Relaxed point defects in MgCdSn2P4 (I-4)

Each is one defect in a periodic cell, named by the atoms that it adds and removes. Nearby atoms may have rearranged, and its site needn't be the most stable one. Unless it was free, the lattice is the bulk crystal's, which may come from another functional.

One interstitial P atom (Cd6Mg6P25Sn12, charge -2, atomic moments summing to 0.5 μB), loosely relaxed in r2SCAN:
49
Lattice="2.9591 -8.8772 -5.7689 2.9591 8.8772 -5.7689 8.8772 -2.9591 5.7689" pbc="T T T"
Cd 6.102 -3.006 -8.451
P 4.499 -4.515 -7.104
P 4.475 1.491 -7.081
P 7.578 -1.469 -7.036
Mg 3.013 -2.958 -5.801
Sn 5.884 -6.044 -5.707
Mg 8.988 -3.141 -5.723
Sn 5.972 -0.01 -5.733
Mg 2.974 8.672 -5.675
Mg 8.783 3.058 -5.645
P 4.406 4.569 -4.5
P 10.546 -1.661 -4.396
P 7.351 -4.517 -4.334
P 4.469 -1.479 -4.341
P 7.307 1.527 -4.287
P 4.518 -7.588 -4.233
P 11.663 -5.958 -4.091
P 13.322 -4.569 -4.09
Cd 9.02 -0.084 -3.107
Cd 2.84 0.082 -2.994
Sn 5.771 3.109 -3.036
Sn 5.893 -3.029 -2.925
Cd 3.03 -5.952 -2.849
Sn 11.95 -2.958 -2.758
Sn 6.089 -8.86 -2.703
Cd 8.733 -5.921 -2.697
P 10.469 1.472 -1.676
P 7.474 -1.585 -1.625
P 4.361 1.592 -1.577
P 7.366 4.436 -1.627
P 1.467 -1.481 -1.504
P 4.437 -4.364 -1.396
P 10.376 -4.398 -1.383
P 10.617 -10.31 -1.244
P 7.332 -7.401 -1.087
Sn 8.246 2.22 -0.671
Mg 6.158 0.221 -0.534
Mg 11.794 0.109 -0.068
Sn 8.88 -2.902 -0.018
Sn 8.991 -8.926 0.055
Sn 3.105 -2.686 0.079
P 10.243 -1.3 1.346
P 10.445 -7.396 1.412
P 7.471 -4.397 1.414
P 5.1 -0.915 1.716
P 6.48 0.724 1.89
Sn 8.964 -5.905 2.788
Sn 8.825 0.199 2.84
Cd 6.163 -2.905 3.046

One interstitial P atom (Cd6Mg6P25Sn12, charge -4, atomic moments summing to 0.5 μB), loosely relaxed in r2SCAN:
49
Lattice="2.9591 -8.8772 -5.7689 2.9591 8.8772 -5.7689 8.8772 -2.9591 5.7689" pbc="T T T"
Cd 6.017 2.89 -8.622
Cd 6.124 -2.979 -8.435
P 4.51 -4.472 -7.08
P 4.442 1.509 -7.068
P 7.504 -1.408 -6.992
Mg 8.918 -3.081 -5.754
Mg 2.991 -2.968 -5.772
Sn 5.887 -6.008 -5.675
Sn 5.87 -0.06 -5.67
Mg 8.801 2.981 -5.698
Mg 2.995 8.716 -5.663
P 4.317 4.505 -4.494
P 10.525 -1.667 -4.414
P 7.37 -4.496 -4.293
P 7.247 1.54 -4.306
P 4.57 -7.584 -4.245
P 4.349 -1.507 -4.224
P 11.879 -6.015 -4.143
P 13.397 -4.482 -4.059
Cd 8.986 -0.063 -3.161
Sn 5.74 3.122 -3.032
Sn 6.146 -9.102 -2.885
Sn 5.862 -3.036 -2.882
Cd 2.786 0.065 -2.858
Sn 11.942 -2.941 -2.771
Cd 8.757 -5.942 -2.64
P 10.446 1.475 -1.734
P 7.322 4.525 -1.669
P 7.481 -1.567 -1.644
P 4.364 1.61 -1.532
P 4.419 -4.394 -1.373
P 10.383 -4.384 -1.366
P 1.448 -1.558 -1.415
P 10.623 -10.339 -1.256
P 7.266 -7.515 -1.186
Sn 8.263 2.326 -0.692
Mg 6.252 0.309 -0.524
Mg 11.72 0.091 -0.085
Sn 8.97 -8.947 -0.002
Sn 8.859 -2.9 -0.014
Sn 3.092 -2.724 0.227
P 10.434 -7.441 1.393
P 7.456 -4.434 1.396
P 10.25 -1.346 1.381
P 5.332 -0.85 1.555
P 6.605 0.83 1.895
Sn 8.983 -5.916 2.775
Sn 8.861 0.244 2.839
Cd 6.138 -2.846 2.982

One interstitial Sn atom (Cd6Mg6P24Sn13, charge +4), loosely relaxed in r2SCAN:
49
Lattice="2.9591 -8.8772 -5.7689 2.9591 8.8772 -5.7689 8.8772 -2.9591 5.7689" pbc="T T T"
Cd 5.952 -2.959 -8.685
Cd 5.858 2.986 -8.634
P 4.315 -4.364 -7.285
P 7.389 -1.399 -7.275
P 4.42 1.434 -7.191
Mg 8.906 -2.733 -5.869
Sn 5.61 -5.846 -5.807
Sn 5.93 0.003 -5.81
Mg 2.968 2.907 -5.777
Sn 5.907 5.887 -5.791
Mg 2.965 8.86 -5.761
Mg 2.96 -2.914 -5.722
Sn 11.826 0.036 -5.721
Sn 8.87 -5.916 -5.494
P 7.219 -4.292 -4.535
P 7.403 1.456 -4.393
P 4.435 4.42 -4.388
P 4.394 -7.399 -4.325
P 13.316 -4.399 -4.312
P 4.557 -1.511 -4.33
P 10.403 -1.483 -4.336
Sn 5.92 2.935 -3.088
Cd 2.872 -0.166 -2.986
Sn 5.889 -8.842 -2.932
Sn 11.848 -2.931 -2.898
Cd 8.89 0.003 -2.912
Sn 5.888 -2.908 -2.739
Cd 8.923 -5.922 -2.527
P 10.485 1.438 -1.515
P 7.337 -7.467 -1.41
P 4.45 -4.439 -1.411
P 10.426 -4.327 -1.368
P 1.46 -1.52 -1.392
P 7.467 -1.528 -1.427
P 7.366 4.258 -1.356
P 10.322 -10.344 -1.337
P 4.457 1.646 -1.35
Mg 5.874 -0.217 -0.062
Mg 5.928 -5.904 0.006
Sn 9.184 2.904 -0.047
Sn 8.87 -2.96 0.077
P 7.571 1.337 1.231
P 10.345 -7.352 1.406
P 4.341 -1.489 1.438
P 7.416 -4.476 1.464
P 10.316 -1.428 1.478
Cd 6.006 -2.821 2.786
Sn 8.933 -5.911 2.865
Sn 8.854 -0.098 3.013

One interstitial Sn atom (Cd6Mg6P24Sn13, charge +2), loosely relaxed in r2SCAN:
49
Lattice="2.9591 -8.8772 -5.7689 2.9591 8.8772 -5.7689 8.8772 -2.9591 5.7689" pbc="T T T"
Cd 6.291 -2.795 -8.346
P 4.544 1.34 -7.316
P 4.369 -4.551 -7.226
P 7.631 -1.272 -7.012
Sn 5.924 -5.96 -5.786
Sn 5.933 0.022 -5.709
Sn 11.765 -0.017 -5.728
Mg 2.963 8.791 -5.744
Mg 8.881 -2.966 -5.64
P 4.458 -7.435 -4.384
P 13.245 -4.539 -4.367
P 4.477 -1.522 -4.378
P 4.433 4.392 -4.44
P 7.328 -4.454 -4.342
P 10.399 -1.523 -4.254
P 7.37 1.533 -4.32
Cd 2.99 -5.89 -2.958
Sn 5.973 -8.805 -2.926
Cd 8.896 -5.923 -2.91
Sn 5.894 -2.98 -2.891
Sn 11.843 -3.036 -2.873
Cd 2.964 -0.029 -2.93
Cd 8.83 -0.029 -2.857
Sn 5.836 2.917 -2.928
P 7.19 4.536 -1.57
P 1.426 -1.508 -1.492
P 10.336 1.562 -1.461
P 7.417 -7.409 -1.433
P 4.423 -4.412 -1.438
P 10.367 -4.429 -1.426
P 7.347 -1.543 -1.428
P 4.439 1.48 -1.447
P 10.202 -10.5 -1.309
Mg 11.9 -0.205 -0.267
Sn 8.658 3.099 -0.219
Sn 2.934 -2.917 -0.086
Mg 5.899 -5.918 -0.039
Mg 11.826 -5.924 -0.024
Sn 8.85 -2.988 -0.038
Mg 5.92 -0.007 -0.025
P 10.314 -7.4 1.384
P 7.408 -4.468 1.385
P 10.287 -1.478 1.409
P 4.36 -1.441 1.365
P 7.45 1.454 1.402
Sn 10.548 1.551 1.501
Cd 5.86 -2.968 2.748
Sn 8.87 -5.921 2.81
Sn 8.667 -0.233 3.001

One interstitial Sn atom (Cd6Mg6P24Sn13, charge +3, atomic moments summing to 0.6 μB), relaxed in r2SCAN:
49
Lattice="2.9591 -8.8772 -5.7689 2.9591 8.8772 -5.7689 8.8772 -2.9591 5.7689" pbc="T T T"
Cd 5.938 -2.981 -8.657
Cd 5.877 2.991 -8.627
P 4.34 -4.404 -7.238
P 7.393 -1.429 -7.248
P 4.424 1.43 -7.207
Sn 5.672 -5.856 -5.754
Mg 8.892 -2.79 -5.826
Sn 5.919 -0.007 -5.813
Sn 5.896 5.916 -5.786
Mg 2.96 8.864 -5.757
Mg 2.945 -2.926 -5.733
Sn 11.838 0.016 -5.734
Sn 8.879 -5.902 -5.597
P 7.266 -4.351 -4.377
P 7.409 1.453 -4.42
P 4.428 4.43 -4.399
P 4.404 -7.414 -4.308
P 13.323 -4.412 -4.309
P 4.508 -1.488 -4.345
P 10.409 -1.496 -4.338
Sn 5.927 2.94 -3.113
Sn 5.895 -8.856 -2.902
Sn 11.845 -2.952 -2.896
Cd 2.897 -0.103 -2.949
Cd 8.883 -0.006 -2.914
Sn 5.853 -2.873 -2.774
Cd 8.927 -5.944 -2.592
P 10.455 1.454 -1.504
P 7.43 4.319 -1.458
P 10.343 -10.347 -1.365
P 7.346 -7.468 -1.395
P 4.442 -4.404 -1.406
P 10.408 -4.341 -1.376
P 1.45 -1.508 -1.408
P 7.429 -1.501 -1.421
P 4.413 1.601 -1.441
Mg 5.931 -5.891 -0.014
Sn 8.87 -2.952 0.045
Mg 5.887 -0.15 -0.02
Mg 11.85 -0.043 -0.032
Sn 9.131 2.9 -0.014
P 10.338 -7.364 1.415
P 7.428 -4.467 1.436
P 4.349 -1.472 1.439
P 10.342 -1.449 1.439
P 7.527 1.401 1.39
Cd 5.982 -2.864 2.801
Sn 8.917 -5.907 2.86
Sn 8.907 -0.116 2.979

One interstitial Sn atom (Cd6Mg6P24Sn13, charge +1, atomic moments summing to 0.6 μB), relaxed in r2SCAN:
49
Lattice="2.9591 -8.8772 -5.7689 2.9591 8.8772 -5.7689 8.8772 -2.9591 5.7689" pbc="T T T"
Cd 6.284 -2.88 -8.413
P 4.468 1.405 -7.271
P 4.338 -4.604 -7.212
P 7.569 -1.285 -7.066
Sn 5.947 -5.964 -5.801
Mg 8.863 -2.938 -5.684
Sn 11.775 -0.072 -5.695
Sn 5.909 0.042 -5.743
Mg 3.034 8.694 -5.656
P 4.421 4.424 -4.485
P 4.492 -7.437 -4.366
P 7.371 -4.466 -4.352
P 4.495 -1.525 -4.383
P 7.369 1.528 -4.351
P 13.206 -4.562 -4.346
P 10.353 -1.521 -4.228
Sn 5.834 2.967 -2.999
Sn 5.999 -8.827 -2.923
Cd 2.988 -5.909 -2.94
Cd 8.949 -5.935 -2.918
Sn 5.936 -2.979 -2.908
Sn 11.839 -3.023 -2.873
Cd 2.992 -0.015 -2.929
Cd 8.819 0.009 -2.837
P 7.134 4.673 -1.719
P 4.479 -4.432 -1.463
P 1.478 -1.527 -1.492
P 4.49 1.504 -1.47
P 10.28 1.629 -1.454
P 7.47 -7.448 -1.439
P 10.388 -4.432 -1.413
P 7.368 -1.547 -1.416
P 10.171 -10.689 -1.133
Sn 8.552 3.229 -0.302
Mg 11.81 -0.117 -0.197
Mg 5.944 -5.947 -0.053
Sn 2.996 -2.947 -0.088
Mg 11.845 -5.948 -0.022
Sn 8.882 -2.989 -0.022
Mg 6.004 0.065 -0.028
P 4.406 -1.383 1.309
P 10.32 -7.415 1.388
P 7.433 -4.482 1.378
P 7.56 1.488 1.411
P 10.264 -1.48 1.457
Sn 10.276 1.559 1.548
Cd 5.91 -2.911 2.69
Sn 8.88 -5.935 2.829
Sn 8.545 -0.365 3.116

Mg in place of one P atom (Cd6Mg7P23Sn12, charge +1), relaxed in r2SCAN:
48
Lattice="2.9591 -8.8772 -5.7689 2.9591 8.8772 -5.7689 8.8772 -2.9591 5.7689" pbc="T T T"
Cd 5.854 -3.075 -8.703
Sn 8.836 -0.07 -8.661
Cd 5.808 2.862 -8.746
P 7.391 -1.591 -7.306
P 4.397 -4.496 -7.169
P 4.357 1.343 -7.153
Sn 5.918 -5.941 -5.774
Mg 14.788 -2.965 -5.766
Mg 2.976 -2.93 -5.778
Sn 11.833 -0.006 -5.761
Mg 8.79 -2.967 -5.749
Sn 6.153 -0.05 -5.75
Mg 6.008 2.732 -5.695
Sn 5.886 5.995 -5.71
P 4.521 -1.496 -4.372
P 10.318 -1.473 -4.377
P 4.474 -7.445 -4.344
P 7.349 -4.472 -4.307
P 13.289 -4.399 -4.304
P 4.594 4.32 -4.312
Cd 8.894 -5.965 -2.881
Sn 5.91 -2.984 -2.927
Sn 11.756 -2.959 -2.908
Cd 3.055 0.012 -2.878
Sn 6.284 2.775 -2.806
Cd 8.826 5.924 -2.8
Cd 9.021 -0.125 -2.669
P 10.366 -10.325 -1.397
P 7.371 -7.506 -1.449
P 4.38 -4.443 -1.377
P 10.334 -4.399 -1.407
P 1.486 -1.481 -1.437
P 7.31 -1.529 -1.397
P 4.494 1.573 -1.432
P 10.363 1.591 -1.402
P 7.368 4.476 -1.296
Mg 6.268 -5.69 -0.204
Sn 8.894 -2.914 0.033
Mg 5.875 0.049 0.005
Mg 11.768 0.012 0.015
Sn 8.864 3.028 0.053
P 10.309 -7.359 1.405
P 4.438 -1.453 1.442
P 7.452 1.451 1.421
P 7.46 -4.382 1.504
P 10.334 -1.456 1.478
Sn 8.908 -5.905 2.893
Sn 8.858 -0.008 2.909

Mg in place of one P atom (Cd6Mg7P23Sn12, charge +3), relaxed in r2SCAN:
48
Lattice="2.9591 -8.8772 -5.7689 2.9591 8.8772 -5.7689 8.8772 -2.9591 5.7689" pbc="T T T"
Cd 5.857 -2.975 -8.573
Sn 8.798 -0.105 -8.615
Cd 5.854 2.881 -8.618
P 4.398 -4.494 -7.102
P 7.351 -1.479 -7.109
P 4.386 1.396 -7.125
Mg 8.763 -3.006 -5.67
Sn 11.841 -0.047 -5.715
Sn 5.897 5.883 -5.742
Sn 5.818 -5.967 -5.643
Sn 6.113 0.215 -5.638
Mg 8.345 2.379 -5.46
P 4.477 -1.351 -4.416
P 4.415 4.376 -4.352
P 4.398 -7.513 -4.287
P 13.238 -4.48 -4.301
P 10.384 -1.584 -4.343
P 7.288 -4.506 -4.167
Sn 5.741 -2.884 -2.961
Cd 8.998 -6.15 -2.935
Sn 11.812 2.896 -2.924
Cd 8.836 5.882 -2.909
Sn 11.811 -3.029 -2.804
Cd 2.922 -0.058 -2.825
Cd 9.044 -0.297 -2.65
Sn 5.679 3.119 -2.656
P 10.317 -10.387 -1.405
P 4.464 -4.502 -1.371
P 10.229 -4.432 -1.36
P 1.418 -1.59 -1.424
P 7.272 -1.589 -1.385
P 10.303 1.513 -1.449
P 7.349 4.402 -1.376
P 7.244 -7.5 -1.303
Mg 7.136 -4.892 -1.3
P 4.372 1.487 -1.347
Mg 11.803 -5.886 0.025
Mg 5.842 -0.042 0.026
Mg 11.763 -0.043 -0.024
Sn 8.84 2.921 0.046
Mg 11.787 5.845 0.014
Sn 8.852 -2.908 0.144
P 10.335 -7.415 1.438
P 7.29 -4.605 1.358
P 7.467 1.315 1.403
P 4.36 -1.499 1.451
P 10.314 -1.465 1.522
Sn 8.868 -0.044 3

Mg in place of one P atom (Cd6Mg7P23Sn12, charge +5), loosely relaxed in r2SCAN:
48
Lattice="2.9591 -8.8772 -5.7689 2.9591 8.8772 -5.7689 8.8772 -2.9591 5.7689" pbc="T T T"
Cd 5.808 -3.053 -8.677
P 7.514 -1.607 -7.291
P 4.421 -4.499 -7.156
P 4.448 1.354 -7.185
Sn 5.681 -0.549 -6.094
Mg 5.93 2.881 -5.876
Sn 5.88 -5.93 -5.717
Mg 8.875 -2.993 -5.656
P 4.468 -7.483 -4.372
P 13.323 -4.453 -4.373
P 10.423 -1.502 -4.35
P 4.582 4.379 -4.402
P 7.397 -4.517 -4.303
P 4.444 -1.529 -4.245
Cd 2.954 -5.961 -3.077
Sn 11.769 -3.087 -2.967
Sn 5.928 -8.854 -2.906
Sn 6.008 -3.013 -2.927
Cd 2.917 0.088 -2.89
Cd 8.909 -5.979 -2.798
Cd 9.141 -0.265 -2.587
Sn 5.718 3.301 -2.444
P 1.488 -1.479 -1.452
P 10.393 -10.312 -1.383
P 7.356 -7.498 -1.372
P 4.403 -4.406 -1.401
P 10.377 -4.408 -1.371
P 7.333 -1.546 -1.386
P 4.446 1.509 -1.392
P 10.385 1.563 -1.423
P 7.51 4.488 -1.357
Mg 6.35 -5.579 -0.249
Sn 8.913 -8.886 0.007
Mg 11.808 -5.966 0.013
Sn 8.905 -2.937 0.05
Sn 3.02 -2.769 0.003
Mg 5.957 0.042 0.024
Mg 11.709 -0.025 0.01
Sn 8.871 2.895 0.074
P 10.298 -7.38 1.436
P 7.488 -4.379 1.533
P 4.462 -1.398 1.46
P 10.3 -1.426 1.456
P 7.424 1.452 1.479
Sn 8.917 -5.911 2.895
Cd 5.962 -2.852 2.89
Sn 8.86 -0.001 2.926
Mg 8.875 -2.979 5.728

Mg in place of one P atom (Cd6Mg7P23Sn12, charge -1), loosely relaxed in r2SCAN:
48
Lattice="2.9591 -8.8772 -5.7689 2.9591 8.8772 -5.7689 8.8772 -2.9591 5.7689" pbc="T T T"
Cd 5.876 -3.056 -8.664
Sn 8.866 -0.053 -8.623
Cd 5.815 2.938 -8.635
P 7.419 -1.583 -7.253
P 4.389 -4.505 -7.157
P 4.39 1.296 -7.112
Sn 11.823 -0.049 -5.774
Mg 2.984 8.851 -5.761
Sn 5.854 -5.946 -5.676
Mg 8.866 -2.961 -5.72
Sn 5.922 5.96 -5.71
Sn 6.128 -0.097 -5.633
Mg 6.008 2.672 -5.597
Mg 9.114 2.717 -5.519
P 4.413 -7.445 -4.255
P 7.338 -4.446 -4.301
P 13.313 -4.423 -4.32
P 4.491 -1.588 -4.309
P 10.286 -1.394 -4.32
P 4.587 4.324 -4.335
Cd 8.725 0.66 -3.453
Sn 11.776 -2.906 -2.965
Cd 8.929 -5.924 -2.907
Cd 3.055 0.017 -2.891
Sn 5.934 -3.009 -2.812
Cd 8.844 5.847 -2.831
Sn 6.151 2.672 -2.727
P 7.434 -1.367 -1.61
P 7.438 -7.465 -1.483
P 10.336 1.551 -1.494
P 10.386 -10.365 -1.415
P 10.374 -4.359 -1.44
P 1.517 -1.502 -1.439
P 4.388 1.531 -1.296
P 7.367 4.407 -1.304
P 4.485 -4.533 -1.223
Sn 8.887 -2.829 -0.091
Mg 11.771 0.028 -0.054
Mg 11.817 -5.9 -0.009
Mg 5.932 -0.016 -0.025
Sn 8.933 2.98 0.024
P 10.298 -7.369 1.417
P 7.486 -4.362 1.387
P 10.359 -1.45 1.435
P 7.474 1.443 1.41
P 4.448 -1.46 1.455
Sn 8.882 -5.865 2.877
Sn 8.875 -0.028 2.892

Mg in place of one P atom (Cd6Mg7P23Sn12, charge -3), loosely relaxed in r2SCAN:
48
Lattice="2.9591 -8.8772 -5.7689 2.9591 8.8772 -5.7689 8.8772 -2.9591 5.7689" pbc="T T T"
Cd 5.794 2.886 -8.652
Cd 5.905 -2.986 -8.62
Sn 8.858 -0.06 -8.607
P 4.398 -4.493 -7.151
P 7.386 -1.457 -7.173
P 4.408 1.27 -7.078
Mg 8.841 -2.994 -5.829
Mg 3.002 -2.873 -5.76
Sn 11.815 -0.013 -5.778
Mg 2.974 8.86 -5.758
Sn 5.924 -5.978 -5.739
Mg 5.843 2.814 -5.739
Mg 8.799 2.659 -5.418
Sn 6.594 0.149 -5.235
P 10.327 -1.486 -4.403
P 4.585 -1.433 -4.417
P 4.435 -7.446 -4.282
P 7.338 -4.414 -4.327
P 13.297 -4.413 -4.312
P 4.525 4.397 -4.339
Cd 8.686 0.224 -3.174
Sn 6.441 2.574 -2.995
Cd 8.843 -5.917 -2.873
Sn 5.836 -2.967 -2.895
Sn 11.796 -2.873 -2.924
Cd 3.117 0.031 -2.902
Sn 11.826 2.971 -2.868
Cd 8.86 5.854 -2.861
P 10.372 -4.387 -1.457
P 1.505 -1.475 -1.462
P 7.398 -1.497 -1.497
P 10.288 1.509 -1.483
P 10.38 -10.334 -1.426
P 7.341 -7.424 -1.393
P 4.51 1.617 -1.433
P 7.376 4.369 -1.386
P 4.501 -4.502 -1.265
Mg 5.913 0.022 -0.072
Mg 11.735 -0.004 -0.065
Sn 8.847 -2.952 -0.029
Sn 2.951 -2.907 0.04
Sn 8.9 2.992 0.025
P 10.321 -7.351 1.408
P 7.419 -4.497 1.4
P 10.323 -1.482 1.44
P 4.456 -1.434 1.434
P 7.435 1.457 1.428
Sn 8.883 -0.004 2.884

Mg in place of one P atom (Cd6Mg7P23Sn12, charge +2, atomic moments summing to 0.6 μB), loosely relaxed in r2SCAN:
48
Lattice="2.9591 -8.8772 -5.7689 2.9591 8.8772 -5.7689 8.8772 -2.9591 5.7689" pbc="T T T"
Cd 5.87 -3.041 -8.624
Sn 8.801 -0.104 -8.633
Cd 5.87 2.867 -8.637
P 7.356 -1.529 -7.17
P 4.352 1.397 -7.154
P 4.399 -4.497 -7.103
Sn 5.902 -5.983 -5.726
Mg 8.755 -3.025 -5.683
Mg 14.733 -3.014 -5.74
Sn 11.807 -0.038 -5.7
Sn 6.07 0.135 -5.736
Sn 5.857 5.886 -5.721
Mg 8.206 2.433 -5.315
P 4.453 -1.378 -4.415
P 4.44 -7.49 -4.329
P 13.237 -4.469 -4.276
P 10.338 -1.568 -4.331
P 4.477 4.358 -4.299
P 7.29 -4.512 -4.164
Sn 5.74 -2.9 -2.962
Cd 8.961 -6.168 -2.895
Sn 6.054 2.902 -2.935
Sn 11.799 2.916 -2.903
Sn 11.773 -3.027 -2.817
Cd 2.96 -0.021 -2.794
Cd 8.796 5.875 -2.846
Cd 9.05 -0.254 -2.611
P 10.303 -10.359 -1.394
P 4.442 -4.496 -1.353
P 1.416 -1.558 -1.423
P 7.269 -1.589 -1.384
P 4.488 1.54 -1.444
P 10.32 1.536 -1.395
Mg 7.08 -4.918 -1.252
P 10.215 -4.435 -1.345
P 7.312 4.414 -1.342
P 7.168 -7.499 -1.241
Mg 11.789 -5.907 0.028
Mg 5.825 -0.018 0.002
Mg 11.816 -0.004 0.021
Sn 8.821 2.979 0.045
Sn 8.845 -2.901 0.157
P 7.281 -4.576 1.382
P 4.375 -1.494 1.442
P 7.454 1.338 1.408
P 10.31 -7.414 1.455
P 10.318 -1.453 1.526
Sn 8.858 -0.029 2.993

Mg in place of one P atom (Cd6Mg7P23Sn12, charge -2, atomic moments summing to 0.4 μB), loosely relaxed in r2SCAN:
48
Lattice="2.9591 -8.8772 -5.7689 2.9591 8.8772 -5.7689 8.8772 -2.9591 5.7689" pbc="T T T"
Cd 5.787 2.869 -8.703
Cd 5.895 -2.975 -8.631
Sn 8.869 -0.068 -8.622
P 4.415 -4.483 -7.154
P 7.399 -1.463 -7.196
P 4.374 1.287 -7.145
Mg 8.833 -2.948 -5.791
Mg 3.058 -2.83 -5.757
Mg 5.818 2.748 -5.765
Mg 2.981 8.857 -5.762
Sn 5.94 -5.943 -5.742
Sn 5.905 5.954 -5.731
Mg 8.832 2.737 -5.539
Sn 6.699 0.128 -5.247
P 10.344 -1.465 -4.395
P 4.663 -1.373 -4.41
P 4.478 -7.444 -4.314
P 7.349 -4.413 -4.311
P 13.286 -4.415 -4.325
P 4.498 4.369 -4.35
Cd 8.646 0.106 -3.099
Cd 8.855 -5.921 -2.858
Sn 5.854 -2.962 -2.879
Sn 11.776 -2.889 -2.937
Cd 3.101 0.014 -2.907
Sn 6.291 2.725 -2.924
Sn 11.833 2.938 -2.868
Cd 8.867 5.875 -2.842
P 1.502 -1.496 -1.463
P 10.248 1.505 -1.505
P 10.39 -10.33 -1.417
P 7.353 -7.446 -1.4
P 10.375 -4.394 -1.44
P 7.383 -1.535 -1.431
P 4.506 1.582 -1.412
P 4.456 -4.509 -1.304
P 7.362 4.429 -1.348
Mg 11.689 -0.043 -0.118
Sn 8.881 -8.882 -0.002
Sn 8.852 -2.981 0.006
Mg 5.924 0.01 -0.031
Sn 8.882 2.994 0.015
P 10.348 -7.326 1.383
P 7.413 -4.509 1.439
P 4.451 -1.456 1.43
P 7.438 1.462 1.436
P 10.317 -1.491 1.454
Sn 8.885 0.001 2.894

Mg in place of one P atom (Cd6Mg7P23Sn12, charge -4, atomic moments summing to 0.4 μB), loosely relaxed in r2SCAN:
48
Lattice="2.9591 -8.8772 -5.7689 2.9591 8.8772 -5.7689 8.8772 -2.9591 5.7689" pbc="T T T"
Cd 5.902 -3.007 -8.635
Sn 8.849 -0.063 -8.649
Cd 5.776 2.932 -8.618
P 7.427 -1.502 -7.213
P 4.382 -4.484 -7.142
P 4.316 1.404 -7.108
Sn 5.919 -5.997 -5.76
Mg 8.861 -3.025 -5.842
Mg 3.005 -2.859 -5.764
Sn 11.806 -0.007 -5.772
Sn 5.832 5.961 -5.753
Mg 5.831 2.712 -5.564
Mg 8.788 2.658 -5.421
Sn 6.664 0.036 -5.249
P 10.328 -1.5 -4.395
P 4.589 -1.435 -4.426
P 4.447 4.442 -4.384
P 4.401 -7.418 -4.264
P 7.324 -4.412 -4.348
P 13.317 -4.396 -4.29
Cd 8.697 0.19 -3.127
Cd 8.83 -5.903 -2.879
Sn 5.819 -2.99 -2.873
Sn 11.814 -2.857 -2.912
Cd 3.157 0.075 -2.925
Sn 6.674 2.353 -2.931
Cd 8.829 5.856 -2.878
P 10.379 -4.379 -1.457
P 7.399 -1.513 -1.48
P 1.512 -1.413 -1.504
P 10.304 1.55 -1.487
P 10.363 -10.329 -1.427
P 7.327 -7.433 -1.403
P 4.538 1.637 -1.441
P 7.389 4.33 -1.404
P 4.431 -4.55 -1.22
Mg 5.924 0.043 -0.095
Mg 11.709 0.085 -0.065
Sn 8.854 -2.947 -0.016
Mg 0.015 -0.004 0.01
Sn 8.918 3.011 0.033
P 10.318 -7.329 1.389
P 7.419 -4.494 1.402
P 4.44 -1.444 1.384
P 10.328 -1.447 1.43
P 7.436 1.469 1.432
Sn 8.881 -5.887 2.906
Sn 8.877 0.001 2.886

Cd in place of one P atom (Cd7Mg6P23Sn12, charge -1), relaxed in r2SCAN:
48
Lattice="2.9591 -8.8772 -5.7689 2.9591 8.8772 -5.7689 8.8772 -2.9591 5.7689" pbc="T T T"
Cd 5.892 -3.082 -8.686
Sn 8.787 -0.084 -8.649
Cd 5.818 2.936 -8.547
P 4.323 -4.468 -7.171
P 7.307 -1.532 -7.244
P 4.31 1.367 -7.176
Sn 11.815 -0.043 -5.788
Sn 5.747 -5.931 -5.681
Mg 8.731 -2.95 -5.75
Sn 5.878 -0.019 -5.745
Mg 3.03 2.957 -5.704
Sn 5.899 5.858 -5.719
P 4.358 -1.562 -4.357
P 10.382 -1.579 -4.395
P 4.341 -7.451 -4.255
P 13.288 -4.476 -4.329
P 7.252 -4.43 -4.319
Cd 7.679 1.477 -4.307
P 4.533 4.348 -4.277
Cd 8.87 -5.911 -2.972
Sn 5.826 -2.954 -2.878
Sn 11.822 -3.016 -2.913
Cd 2.973 0.003 -2.858
Cd 8.779 5.895 -2.844
Cd 9.275 -0.108 -2.697
Sn 5.939 2.858 -2.73
P 7.445 -7.529 -1.563
P 7.346 -1.424 -1.494
P 10.364 -10.371 -1.426
P 4.467 -4.47 -1.351
P 10.289 -4.387 -1.441
P 1.485 -1.543 -1.406
P 4.302 1.572 -1.306
P 10.476 1.6 -1.304
P 7.307 4.469 -1.301
Mg 6.257 -5.869 -0.14
Mg 11.717 -5.928 -0.007
Sn 8.87 -2.854 -0.016
Mg 5.834 0.035 -0.021
Sn 8.841 3.001 0.007
Mg 11.82 5.868 0.005
P 10.263 -7.411 1.441
P 7.452 -4.359 1.428
P 4.373 -1.471 1.416
P 10.333 -1.422 1.446
P 7.425 1.445 1.384
Sn 8.87 -5.88 2.872
Sn 8.833 -0.011 2.887

Cd in place of one P atom (Cd7Mg6P23Sn12, charge -3), relaxed in r2SCAN:
48
Lattice="2.9591 -8.8772 -5.7689 2.9591 8.8772 -5.7689 8.8772 -2.9591 5.7689" pbc="T T T"
Cd 5.865 -3.067 -8.695
Sn 8.902 -0.083 -8.644
Cd 5.969 2.959 -8.481
P 7.358 -1.549 -7.288
P 4.261 -4.432 -7.187
P 4.342 1.376 -7.223
Sn 5.818 -0.106 -5.823
Sn 5.721 -5.883 -5.703
Mg 8.736 -2.944 -5.719
Sn 5.998 5.875 -5.708
Mg 2.992 8.814 -5.748
Mg 3.068 2.818 -5.587
Mg 9.01 2.734 -5.467
P 4.217 -1.608 -4.498
P 10.452 -1.604 -4.424
P 13.272 -4.468 -4.334
P 7.214 -4.398 -4.316
P 4.535 4.414 -4.297
P 4.408 -7.471 -4.236
Cd 7.328 1.085 -3.998
Cd 8.812 -5.896 -2.909
Sn 11.79 -3.043 -2.887
Sn 5.801 -2.799 -2.95
Cd 2.974 0.021 -2.912
Cd 9.554 0.157 -2.918
Cd 8.93 5.794 -2.881
Sn 5.928 2.981 -2.754
Sn 11.879 2.895 -2.742
P 7.214 -0.878 -2.102
P 10.441 -10.375 -1.446
P 7.414 -7.494 -1.418
P 10.18 -4.295 -1.436
P 1.572 -1.545 -1.369
P 4.27 1.658 -1.356
P 4.621 -4.432 -1.29
P 7.347 4.497 -1.291
P 10.557 1.523 -1.088
Mg 5.864 0.069 -0.189
Mg 11.529 -5.929 -0.081
Sn 8.477 -2.738 -0.114
Sn 8.94 -8.952 -0.017
Sn 8.824 2.961 0.036
P 4.522 -1.465 1.412
P 10.261 -1.528 1.395
P 7.36 1.431 1.4
P 10.326 -7.475 1.511
P 7.571 -4.571 1.537
Sn 8.882 -0.033 2.818
